Relaxed structures from a DFT study of N on O's site in amorphous In-Ga-Zn oxide (In:Ga:Zn = 3:1:1)

They can include metastable forms and reference structures, such as a clean host or a free molecule. Learned potentials proposed many of the starting structures, and made any amorphous part.

A periodic cell (Ga14In42NO97Zn14, charge +1), relaxed in r2SCAN:
168
Lattice="13.011 0 0 0 13.011 0 0 0 13.011" pbc="T T T"
Zn 0.968 8.143 0.132
In 6.483 0.931 0.325
O 5.057 9.411 0.253
O 12.486 9.446 0.439
In 1.351 2.954 0.456
In 8.926 11.35 0.738
O 2.483 4.834 0.779
O 4.397 0.233 0.901
In 11.177 3.378 0.868
Zn 6.644 8.616 0.977
Ga 3.551 10.468 0.991
O 12.973 0.272 1.114
N 5.026 11.861 1.136
In 7.618 3.634 1.184
O 6.181 5.225 1.183
In 4.277 3.819 1.251
Zn 10.932 8.753 1.344
In 0.25 11.244 1.25
O 5.819 2.535 1.4
O 10.14 1.618 1.473
O 9.484 4.617 1.504
O 7.765 12.902 1.628
O 8.055 9.696 1.735
O 10.725 11.408 1.797
O 2.241 11.558 1.795
O 12.937 3.188 1.92
O 1.04 7.578 1.983
O 2.69 2.382 2.057
Zn 11.392 0.331 2.165
In 3.006 0.332 2.541
O 3.404 9.262 2.543
In 2.143 5.994 2.58
O 6.144 7.78 2.756
Zn 8.856 1.265 2.859
Ga 5.862 5.974 2.862
O 4.101 5.219 2.975
In 6.206 12.162 3.011
O 7.927 3.132 3.172
O 10.43 8.739 3.168
O 13.006 10.47 3.22
In 1.536 9.035 3.499
Ga 4.882 8.951 3.5
In 1.095 2.66 3.645
In 8.164 8.87 3.72
In 9.632 4.364 3.83
O 11.468 5.34 3.846
In 10.9 10.735 3.805
O 4.654 0.311 3.908
O 6.09 10.289 3.943
O 1.531 4.629 3.979
O 8.78 6.613 4.007
O 11.697 12.81 4.046
Zn 10.703 7.102 4.112
O 1.582 0.574 4.164
O 7.663 0.351 4.267
O 9.91 2.211 4.468
O 6.151 5.31 4.526
O 8.96 10.694 4.545
O 1.765 7.242 4.637
In 0.493 11.875 4.888
In 4.316 4.359 5.008
In 7.682 2.335 5.117
In 0.167 5.74 5.078
O 3.116 2.619 5.205
O 4.482 8.47 5.21
O 1.482 10.082 5.401
Ga 4.427 1.245 5.459
O 13.009 2.552 5.547
Ga 8.262 12.081 5.501
In 11.298 1.147 5.605
O 8.542 4.253 5.736
O 11.931 7.402 5.698
In 7.622 6.243 5.757
O 7.453 8.435 5.758
O 5.679 2.607 5.903
O 11.687 10.68 5.896
In 5.74 9.865 6.155
In 1.667 1.406 6.394
In 2.995 7.666 6.382
O 6.716 11.733 6.378
In 12.967 9.093 6.485
O 9.741 12.707 6.488
O 3.668 5.571 6.551
O 0.1 0.024 6.728
O 3.449 0.326 6.756
O 10.963 4.79 6.945
O 0.663 5.215 7.02
O 8.086 2.06 7.204
Ga 9.514 3.676 7.244
Ga 10.589 11.114 7.343
O 6.534 5.427 7.435
O 8.999 6.764 7.426
O 10.805 2.206 7.454
In 12.535 3.532 7.529
O 3.994 10.286 7.536
In 11.113 6.725 7.556
O 1.338 8.054 7.596
In 8.319 8.696 7.825
In 6.536 3.352 7.858
In 2.433 4.605 7.921
O 11.268 8.985 7.904
O 1.548 2.68 8.14
O 4.316 7.596 8.094
Ga 3.574 12.011 8.107
O 6.435 9.511 8.176
O 9.024 10.569 8.169
Zn 6.848 11.478 8.308
In 9.433 0.847 8.374
Ga 5.032 5.966 8.401
O 4.473 4.096 8.708
Zn 0.045 12.642 8.711
O 8.601 4.053 8.835
O 11.075 12.16 8.84
Ga 4.664 9.21 8.974
O 1.935 11.996 9.043
O 5.165 12.317 8.974
In 8.042 5.944 9.373
O 7.948 12.731 9.368
O 11.943 6.899 9.543
O 12.291 3.828 9.577
O 2.365 5.787 9.616
In 1.407 7.689 9.637
Ga 11.541 8.735 9.697
Zn 6.187 0.649 9.821
O 8.749 7.828 9.8
O 6.431 2.584 9.861
O 6.047 6.112 9.961
O 2.977 8.995 10.122
O 12.956 0.93 10.194
In 1.595 2.207 10.246
O 9.653 1.746 10.315
O 0.171 9.402 10.277
In 9.394 11.548 10.327
Zn 11.472 2.318 10.37
Ga 4.749 3.233 10.374
O 3.642 1.796 10.453
Zn 8.271 3.107 10.747
O 5.403 9.353 10.683
O 10.45 9.752 10.802
In 1.908 10.761 10.811
In 12.603 5.327 10.957
O 1.254 3.902 11.53
O 8.085 4.976 11.529
O 5.901 0.103 11.617
In 8.62 8.697 11.643
In 2.704 5.503 11.724
O 0.957 6.829 11.678
Ga 3.985 8.669 11.803
Zn 11.976 10.342 11.804
O 3.567 11.547 11.771
Zn 3.604 0.421 11.932
O 4.599 4.203 11.933
O 7.887 10.64 11.88
In 5.69 11.054 11.913
In 6.043 5.938 12.04
O 0.316 11.686 11.972
Ga 12.998 0.51 12.223
O 4.157 6.897 12.202
O 10.055 12.301 12.166
O 1.741 1.273 12.271
O 11.75 1.982 12.312
Zn 9.784 1.182 12.416
O 11.212 4.907 12.412
O 8.067 2.258 12.628
O 7.442 7.344 12.75
O 2.441 9.401 12.752
In 9.43 5.954 12.859
O 10.148 7.859 12.867

A periodic cell (Ga14In42NO97Zn14, charge +1), relaxed in HSE06:
168
Lattice="13.011 0 0 0 13.011 0 0 0 13.011" pbc="T T T"
Zn 0.991 8.145 0.137
In 6.482 0.944 0.323
O 5.052 9.412 0.265
O 12.504 9.449 0.443
In 1.374 2.973 0.463
In 8.89 11.336 0.743
In 11.178 3.339 0.848
O 2.514 4.843 0.785
O 4.408 0.22 0.894
Zn 6.641 8.605 0.993
Ga 3.558 10.469 1.018
O 12.936 0.223 1.083
N 5.012 11.874 1.131
In 7.614 3.639 1.201
O 6.179 5.223 1.194
In 0.292 11.231 1.232
In 4.289 3.833 1.261
Zn 10.934 8.773 1.345
O 5.816 2.545 1.383
O 10.135 1.604 1.483
O 9.494 4.592 1.494
O 7.733 12.892 1.626
O 8.046 9.685 1.764
O 10.675 11.377 1.807
O 2.254 11.601 1.766
O 12.933 3.146 1.893
O 1.094 7.581 1.988
Zn 11.37 0.278 2.143
O 2.693 2.388 2.054
In 3.015 0.351 2.538
In 2.155 5.984 2.591
O 3.392 9.32 2.587
O 6.088 7.779 2.758
Zn 8.838 1.252 2.854
Ga 5.847 5.979 2.866
O 4.098 5.2 3.001
In 6.183 12.158 3.002
O 7.937 3.126 3.178
O 10.466 8.74 3.177
O 0.014 10.484 3.204
In 1.528 9.029 3.517
Ga 4.872 8.966 3.524
In 1.079 2.657 3.632
In 8.18 8.873 3.74
In 9.654 4.31 3.832
In 10.914 10.725 3.808
O 4.654 0.325 3.895
O 1.45 4.63 3.927
O 11.436 5.328 3.885
O 8.754 6.687 4.018
O 6.075 10.306 3.951
O 1.578 0.585 4.148
Zn 10.686 7.099 4.128
O 11.693 12.796 4.052
O 7.654 0.349 4.269
O 9.908 2.194 4.476
O 6.167 5.314 4.52
O 1.766 7.236 4.641
O 8.981 10.683 4.556
In 0.491 11.881 4.881
In 4.368 4.35 5.036
In 7.698 2.328 5.125
In 0.161 5.744 5.081
O 3.133 2.639 5.201
O 4.462 8.496 5.231
Ga 4.423 1.255 5.449
O 1.441 10.082 5.399
O 13.007 2.546 5.54
Ga 8.263 12.072 5.485
In 11.306 1.144 5.601
O 8.571 4.261 5.72
O 11.937 7.388 5.708
In 7.629 6.249 5.755
O 7.434 8.442 5.776
O 5.696 2.599 5.902
O 11.682 10.668 5.913
In 5.742 9.862 6.168
In 1.668 1.423 6.379
In 2.996 7.64 6.383
O 6.734 11.709 6.371
O 3.654 5.562 6.536
In 12.962 9.082 6.499
O 9.729 12.717 6.482
O 0.109 0.035 6.708
O 3.432 0.329 6.723
O 10.964 4.793 7.024
O 0.674 5.181 6.994
O 8.096 2.08 7.206
Ga 9.513 3.677 7.247
Ga 10.579 11.146 7.33
O 10.809 2.206 7.444
O 6.514 5.409 7.395
O 8.981 6.776 7.435
In 12.541 3.53 7.535
In 11.093 6.737 7.562
O 1.348 8.045 7.592
O 4.014 10.303 7.552
In 8.302 8.702 7.832
In 6.548 3.362 7.865
In 2.435 4.612 7.919
O 11.293 8.929 7.913
O 1.566 2.685 8.127
O 4.309 7.584 8.108
Ga 3.576 12.031 8.092
O 6.434 9.519 8.188
O 9.059 10.542 8.177
Zn 6.821 11.494 8.301
In 9.436 0.849 8.371
Ga 5.059 5.97 8.404
O 4.47 4.123 8.714
Zn 0.053 12.653 8.696
O 8.581 4.071 8.823
O 11.066 12.179 8.83
O 5.167 12.396 8.917
Ga 4.658 9.211 8.977
O 1.934 11.977 9.015
In 8.076 5.953 9.394
O 7.971 12.712 9.355
O 12.382 3.784 9.598
O 2.318 5.77 9.62
O 11.907 6.864 9.566
In 1.42 7.689 9.634
Ga 11.539 8.704 9.706
Zn 6.222 0.646 9.843
O 8.748 7.838 9.806
O 6.417 2.594 9.852
O 6.086 6.109 9.949
O 2.967 8.996 10.126
O 12.975 0.932 10.188
In 1.562 2.258 10.247
O 9.642 1.771 10.29
O 0.174 9.373 10.268
In 9.393 11.52 10.322
Zn 11.471 2.302 10.362
Ga 4.741 3.247 10.368
O 3.604 1.844 10.481
Zn 8.261 3.12 10.749
O 5.377 9.387 10.687
O 10.464 9.741 10.807
In 1.923 10.77 10.785
In 12.619 5.322 10.957
O 8.118 4.999 11.524
O 5.952 0.081 11.629
O 1.266 3.922 11.562
In 2.71 5.515 11.725
O 0.965 6.828 11.679
In 8.624 8.677 11.655
O 3.578 11.571 11.713
Ga 3.984 8.688 11.809
Zn 12.018 10.311 11.786
Zn 3.566 0.432 11.927
O 4.614 4.23 11.921
O 7.877 10.598 11.9
In 5.68 11.057 11.945
O 0.333 11.68 11.939
In 6.047 5.95 12.028
Ga 12.999 0.503 12.21
O 4.163 6.909 12.162
O 9.98 12.295 12.162
O 1.716 1.296 12.278
O 11.719 1.947 12.3
Zn 9.761 1.174 12.404
O 11.235 4.888 12.413
O 8.059 2.277 12.641
O 7.426 7.344 12.745
O 2.455 9.425 12.762
In 9.463 5.931 12.863
O 10.128 7.843 12.892

A periodic cell (Ga14In42NO97Zn14, net moment 1 μB), relaxed in r2SCAN:
168
Lattice="13.011 0 0 0 13.011 0 0 0 13.011" pbc="T T T"
Zn 1.047 8.158 0.125
O 5.09 9.757 0.179
In 6.119 0.823 0.55
In 1.355 2.877 0.466
O 12.546 9.408 0.484
O 2.557 4.681 0.742
In 8.832 11.355 0.807
In 11.164 3.372 0.896
Zn 6.566 8.705 0.924
Ga 3.609 10.78 0.872
O 12.814 0.283 1.034
In 4.344 3.545 1.04
O 6.203 5.103 1.119
In 0.25 11.293 1.223
In 7.599 3.502 1.346
Zn 10.907 8.788 1.327
O 10.067 1.645 1.567
O 9.47 4.588 1.558
O 2.233 11.816 1.56
O 4.861 12.311 1.627
O 8.066 9.612 1.719
O 10.705 11.326 1.773
O 7.7 12.862 1.776
O 5.828 2.384 1.873
O 12.943 3.156 1.924
O 1.274 7.533 1.924
O 2.681 2.21 2.062
Zn 11.299 0.287 2.152
In 2.191 5.835 2.505
O 3.414 9.591 2.496
O 5.943 7.736 2.595
In 3.204 0.262 2.686
Ga 5.785 5.911 2.759
O 4.105 5.061 2.92
Zn 8.856 1.198 2.996
O 10.482 8.716 3.17
O 0.072 10.467 3.164
O 7.977 3.112 3.319
In 6.313 12.217 3.302
In 1.609 9.015 3.445
Ga 4.834 8.989 3.415
In 1.124 2.567 3.638
In 8.16 8.848 3.713
In 10.918 10.714 3.784
In 9.677 4.298 3.902
O 11.475 5.323 3.882
O 6.113 10.237 3.911
O 1.521 4.557 3.951
O 8.776 6.656 4.022
O 11.735 12.784 4.016
Zn 10.699 7.083 4.122
O 4.711 0.251 4.186
O 1.664 0.495 4.239
O 8.923 10.729 4.392
O 7.785 0.306 4.475
O 9.971 2.212 4.538
O 6.142 5.327 4.455
O 1.706 7.226 4.615
In 4.349 4.293 4.948
In 0.518 11.828 4.875
In 0.198 5.703 5.07
O 4.344 8.546 5.129
In 7.717 2.288 5.246
O 3.142 2.572 5.273
O 1.53 10.046 5.36
O 0.019 2.491 5.529
In 11.342 1.112 5.614
Ga 4.474 1.26 5.661
In 7.583 6.195 5.731
O 11.929 7.371 5.718
O 7.321 8.379 5.7
Ga 8.347 11.862 5.72
O 8.561 4.237 5.8
O 11.766 10.644 5.817
O 5.709 2.64 6.001
In 5.665 9.842 6.116
In 2.975 7.549 6.319
O 6.595 11.75 6.336
In 1.681 1.352 6.423
O 3.627 5.512 6.441
In 0.012 9.045 6.423
O 9.874 12.737 6.469
O 0.128 12.964 6.777
O 3.503 0.383 6.981
O 0.698 5.205 7.017
O 10.94 4.775 7.054
O 8.065 2.06 7.335
Ga 9.485 3.654 7.34
O 8.919 10.551 7.273
Ga 10.681 11.015 7.301
O 9.002 6.773 7.37
O 10.82 2.206 7.503
In 12.541 3.538 7.514
O 6.552 5.448 7.474
In 11.097 6.733 7.552
O 1.372 8.057 7.587
O 4.031 10.371 7.62
In 8.277 8.688 7.702
In 2.511 4.549 7.917
O 11.29 9.082 7.891
In 6.45 3.361 7.984
O 4.284 7.551 8.037
O 1.469 2.692 8.073
O 6.415 9.489 8.154
In 9.477 0.768 8.331
Zn 6.718 11.451 8.256
Ga 3.62 12.064 8.296
Ga 5.058 5.96 8.485
Zn 0.035 12.61 8.749
O 4.508 4.143 8.758
O 8.562 4.077 8.913
Ga 4.63 9.138 8.941
O 11.013 12.008 8.869
O 1.958 12.006 9.179
O 8.057 12.484 9.238
O 5.21 12.254 9.307
In 8.057 6.014 9.358
O 11.917 6.909 9.529
O 12.368 3.749 9.636
O 2.337 5.776 9.606
In 1.437 7.689 9.624
O 8.821 7.925 9.701
Ga 11.549 8.753 9.671
O 6.356 2.496 9.946
Zn 6.551 0.581 10.008
O 6.091 6.361 9.964
O 3.331 1.826 10.108
O 2.995 9.027 10.136
O 12.753 0.913 10.157
In 1.303 2.362 10.194
O 9.496 1.67 10.281
O 0.194 9.376 10.269
Zn 11.276 2.344 10.351
In 9.478 11.65 10.529
O 5.418 9.221 10.645
Ga 4.675 2.903 10.716
Zn 8.193 3.147 10.811
O 10.489 9.78 10.8
In 1.931 10.778 10.909
In 12.589 5.345 10.994
O 8.102 5.083 11.468
In 5.733 11.046 11.491
O 1.194 3.97 11.599
In 8.678 8.65 11.618
Zn 3.319 0.575 11.713
In 2.726 5.518 11.722
O 0.978 6.857 11.673
O 4.591 4.395 11.801
Zn 12.064 10.196 11.816
N 6.558 12.892 11.789
Ga 3.992 8.712 11.854
O 8.002 10.582 11.861
O 0.259 11.682 11.944
O 3.634 11.721 11.928
In 6.047 5.974 12.022
Ga 12.796 0.507 12.16
O 1.519 1.298 12.152
O 11.568 2.008 12.287
O 4.141 6.976 12.337
O 10.015 12.421 12.333
O 11.192 4.922 12.441
Zn 9.594 1.264 12.547
O 4.553 1.905 12.487
O 7.974 2.358 12.672
O 7.401 7.406 12.748
O 2.447 9.517 12.711
In 9.389 5.922 12.926
O 10.17 7.817 12.866

A periodic cell (Ga14In42NO97Zn14, net moment 1 μB), relaxed in HSE06:
168
Lattice="13.011 0 0 0 13.011 0 0 0 13.011" pbc="T T T"
Zn 1.065 8.154 0.126
O 5.086 9.765 0.188
In 1.382 2.896 0.471
O 12.562 9.415 0.474
In 6.113 0.82 0.564
O 2.593 4.68 0.738
In 8.816 11.335 0.821
In 11.175 3.335 0.872
Zn 6.562 8.691 0.944
Ga 3.611 10.787 0.874
O 12.802 0.239 1.012
In 4.364 3.549 1.049
O 6.198 5.095 1.125
In 0.287 11.281 1.209
Zn 10.935 8.765 1.322
In 7.609 3.512 1.353
O 9.495 4.561 1.542
O 2.248 11.848 1.531
O 10.081 1.631 1.583
O 4.859 12.331 1.639
O 8.047 9.615 1.748
O 10.67 11.325 1.792
O 7.678 12.843 1.781
O 5.848 2.395 1.862
O 12.944 3.115 1.901
O 1.329 7.537 1.928
Zn 11.305 0.254 2.149
O 2.682 2.216 2.071
In 2.202 5.825 2.495
O 3.4 9.638 2.521
O 5.854 7.732 2.575
In 3.196 0.272 2.688
Ga 5.765 5.915 2.754
Zn 8.835 1.161 2.981
O 4.095 5.056 2.95
O 0.103 10.487 3.148
O 10.563 8.719 3.165
O 8.013 3.083 3.314
In 6.291 12.221 3.315
Ga 4.815 9.007 3.428
In 1.609 9.021 3.454
In 1.12 2.575 3.636
In 8.146 8.889 3.746
In 10.942 10.7 3.782
In 9.752 4.166 3.91
O 1.435 4.578 3.894
O 11.43 5.318 3.927
O 6.109 10.243 3.914
O 8.72 6.81 4.027
O 11.745 12.768 4.031
Zn 10.653 7.082 4.132
O 4.698 0.267 4.182
O 1.663 0.506 4.237
O 6.162 5.324 4.436
O 8.956 10.718 4.418
O 7.768 0.294 4.482
O 9.974 2.145 4.557
O 1.675 7.252 4.635
In 0.522 11.834 4.878
In 4.391 4.303 4.972
In 0.187 5.726 5.07
O 4.315 8.581 5.139
In 7.724 2.277 5.247
O 3.147 2.604 5.274
O 1.5 10.051 5.36
O 0.014 2.482 5.522
In 11.358 1.079 5.638
Ga 4.459 1.28 5.652
In 7.596 6.205 5.71
O 11.914 7.363 5.736
O 7.274 8.393 5.739
Ga 8.353 11.85 5.727
O 8.604 4.241 5.764
O 11.768 10.64 5.828
O 5.719 2.637 5.992
In 5.657 9.84 6.133
In 2.967 7.558 6.319
O 6.606 11.727 6.335
In 1.677 1.374 6.418
O 3.6 5.527 6.409
In 0.005 9.034 6.418
O 9.866 12.732 6.49
O 0.138 12.977 6.772
O 3.489 0.398 6.965
O 0.697 5.177 6.986
O 10.932 4.778 7.137
O 8.066 2.079 7.328
Ga 9.476 3.653 7.341
O 8.925 10.533 7.286
Ga 10.68 11.001 7.312
O 6.546 5.441 7.42
O 8.989 6.789 7.37
O 10.82 2.204 7.499
In 12.539 3.54 7.522
In 11.074 6.744 7.559
O 1.366 8.053 7.584
O 4.032 10.381 7.621
In 8.244 8.69 7.708
In 2.51 4.565 7.901
O 11.305 9.076 7.898
In 6.445 3.376 7.984
O 4.274 7.551 8.044
O 1.474 2.707 8.069
O 6.404 9.499 8.175
In 9.47 0.771 8.334
Zn 6.712 11.459 8.259
Ga 3.62 12.077 8.28
Ga 5.081 5.969 8.455
O 4.505 4.171 8.707
Zn 0.043 12.61 8.749
O 8.524 4.089 8.894
Ga 4.62 9.147 8.94
O 11.009 11.999 8.876
O 1.967 11.995 9.172
O 5.206 12.285 9.276
O 8.067 12.483 9.252
In 8.076 6.019 9.36
O 11.89 6.898 9.536
O 12.4 3.738 9.646
O 2.29 5.763 9.599
In 1.449 7.693 9.617
O 8.804 7.927 9.703
Ga 11.557 8.743 9.673
O 6.343 2.502 9.939
O 6.114 6.333 9.941
Zn 6.539 0.579 10.002
O 3.326 1.853 10.131
O 2.987 9.028 10.133
O 12.786 0.92 10.157
In 1.31 2.384 10.192
O 9.5 1.696 10.256
Zn 11.294 2.327 10.347
O 0.201 9.357 10.265
In 9.469 11.618 10.529
O 5.392 9.248 10.647
Ga 4.686 2.888 10.754
Zn 8.189 3.15 10.808
O 10.497 9.766 10.806
In 1.952 10.783 10.898
In 12.615 5.343 10.982
O 8.132 5.101 11.467
In 5.746 11.035 11.525
O 1.212 3.975 11.609
In 8.673 8.626 11.623
Zn 3.31 0.584 11.729
In 2.736 5.515 11.703
O 0.989 6.85 11.668
O 4.604 4.405 11.789
Zn 12.089 10.196 11.8
N 6.529 12.895 11.797
Ga 3.99 8.721 11.853
O 7.997 10.549 11.867
O 0.283 11.681 11.92
O 3.643 11.726 11.917
In 6.05 5.983 12.002
Ga 12.82 0.505 12.156
O 1.518 1.321 12.165
O 11.554 1.973 12.281
O 4.143 6.977 12.29
O 9.951 12.402 12.33
O 11.236 4.906 12.44
O 4.551 1.916 12.509
Zn 9.587 1.25 12.553
O 7.988 2.375 12.681
O 7.366 7.419 12.729
O 2.457 9.526 12.707
In 9.436 5.885 12.914
O 10.141 7.794 12.884

A periodic cell (Ga14In42NO97Zn14, charge -1), relaxed in r2SCAN:
168
Lattice="13.011 0 0 0 13.011 0 0 0 13.011" pbc="T T T"
Zn 0.923 8.25 0.058
O 5.071 9.748 0.194
O 12.43 9.54 0.34
In 6.194 0.801 0.385
In 1.38 2.943 0.46
O 2.585 4.723 0.749
In 11.176 3.411 0.91
Zn 6.598 8.688 0.875
Ga 3.588 10.768 0.866
O 12.841 0.295 1.033
In 4.369 3.527 1.01
In 8.834 11.24 1.013
O 6.208 5.068 1.126
In 0.277 11.296 1.181
Zn 11.008 8.684 1.318
In 7.608 3.46 1.363
O 2.243 11.841 1.534
O 10.134 1.66 1.64
O 9.459 4.574 1.581
O 4.88 12.32 1.562
O 5.858 2.317 1.792
O 8.08 9.476 1.811
O 10.723 11.394 1.846
O 7.716 12.85 1.762
O 12.956 3.173 1.911
O 1.21 7.561 1.865
O 2.711 2.25 2.034
Zn 11.381 0.312 2.224
In 2.189 5.887 2.507
O 5.908 7.715 2.539
O 3.398 9.595 2.481
In 3.235 0.298 2.621
Ga 5.778 5.903 2.754
O 4.1 5.074 2.936
Zn 8.863 1.165 3.005
O 0.113 10.484 3.127
O 10.598 8.68 3.156
O 7.979 3.075 3.345
In 6.298 12.232 3.268
In 1.598 9.004 3.419
Ga 4.84 8.987 3.365
In 1.129 2.575 3.618
In 8.176 8.797 3.775
In 10.972 10.679 3.8
In 9.687 4.257 3.928
O 1.511 4.564 3.919
O 11.477 5.291 3.904
O 6.094 10.245 3.882
O 11.793 12.777 4.047
O 4.712 0.274 4.144
O 8.806 6.659 4.06
Zn 10.73 7.065 4.148
O 1.692 0.524 4.179
O 8.945 10.706 4.329
O 6.173 5.322 4.45
O 7.79 0.273 4.456
O 9.994 2.185 4.565
O 1.739 7.194 4.554
In 4.384 4.294 4.945
In 0.578 11.833 4.857
In 0.208 5.687 5.08
O 4.363 8.513 5.077
In 7.772 2.228 5.284
O 3.173 2.589 5.268
O 1.547 10.023 5.338
O 0.025 2.527 5.518
In 11.378 1.087 5.644
Ga 4.483 1.252 5.64
O 7.303 8.351 5.719
Ga 8.371 11.805 5.697
O 8.587 4.212 5.828
In 7.611 6.169 5.759
O 11.949 7.347 5.75
O 11.806 10.612 5.799
O 5.742 2.599 6.014
In 5.663 9.811 6.085
In 3.012 7.541 6.285
O 6.596 11.713 6.273
In 1.69 1.397 6.397
O 3.647 5.503 6.437
In 0.037 9.036 6.444
O 9.869 12.723 6.407
O 0.187 12.983 6.71
O 3.475 0.354 6.916
O 0.708 5.202 7.025
O 10.927 4.788 7.143
O 8.971 10.487 7.16
Ga 10.726 10.957 7.305
O 8.13 2.039 7.365
Ga 9.504 3.603 7.382
O 8.997 6.779 7.387
O 10.857 2.176 7.541
In 12.538 3.549 7.538
O 6.569 5.406 7.488
O 1.415 8.009 7.539
In 11.091 6.77 7.614
O 3.997 10.32 7.566
In 8.267 8.695 7.758
In 2.521 4.564 7.919
O 11.34 9.074 7.933
In 6.489 3.328 7.982
O 4.331 7.547 8.011
O 1.474 2.713 8.069
O 6.402 9.511 8.141
Zn 6.618 11.48 8.198
Ga 3.53 12.009 8.212
In 9.577 0.624 8.34
Ga 5.071 5.949 8.486
O 11.163 12.057 8.706
Zn 0.041 12.597 8.723
O 4.51 4.133 8.764
Ga 4.631 9.141 8.939
O 8.593 4.03 8.968
O 1.915 11.98 9.142
O 7.964 12.51 9.09
O 5.09 12.248 9.211
In 8.06 5.964 9.388
O 2.365 5.792 9.607
O 11.932 6.966 9.576
In 1.437 7.69 9.592
O 12.34 3.744 9.666
O 8.76 7.883 9.717
Ga 11.618 8.87 9.766
O 6.341 2.519 9.95
Zn 6.237 0.602 9.952
O 6.09 6.346 9.969
O 3.326 1.854 10.083
O 3.016 9.008 10.123
O 12.79 0.948 10.156
In 1.302 2.408 10.19
O 0.304 9.401 10.162
O 9.496 1.504 10.33
Zn 11.26 2.289 10.344
O 5.419 9.282 10.646
Ga 4.645 2.977 10.67
Zn 8.199 3.041 10.834
O 10.426 9.826 10.763
In 1.84 10.75 10.889
In 12.555 5.378 10.998
In 8.649 12.122 10.978
O 8.062 4.997 11.497
O 1.186 4.015 11.599
In 8.799 8.662 11.61
In 5.67 11.092 11.569
Zn 3.336 0.595 11.687
In 2.714 5.573 11.739
O 0.963 6.877 11.672
N 6.735 12.842 11.653
O 4.569 4.429 11.799
Ga 3.981 8.73 11.832
O 0.2 11.735 11.909
O 3.583 11.731 11.897
In 6.05 5.977 12.027
Zn 11.532 10.784 11.955
Ga 12.859 0.562 12.159
O 1.559 1.353 12.162
O 7.948 10.442 12.172
O 11.573 2.011 12.304
O 4.16 7.004 12.341
O 4.57 1.93 12.439
O 11.16 4.92 12.441
O 10.097 12.286 12.409
Zn 9.731 1.208 12.71
O 8.067 2.279 12.713
O 7.456 7.375 12.724
O 2.421 9.532 12.699
In 9.329 5.901 12.934
O 10.216 7.741 12.882
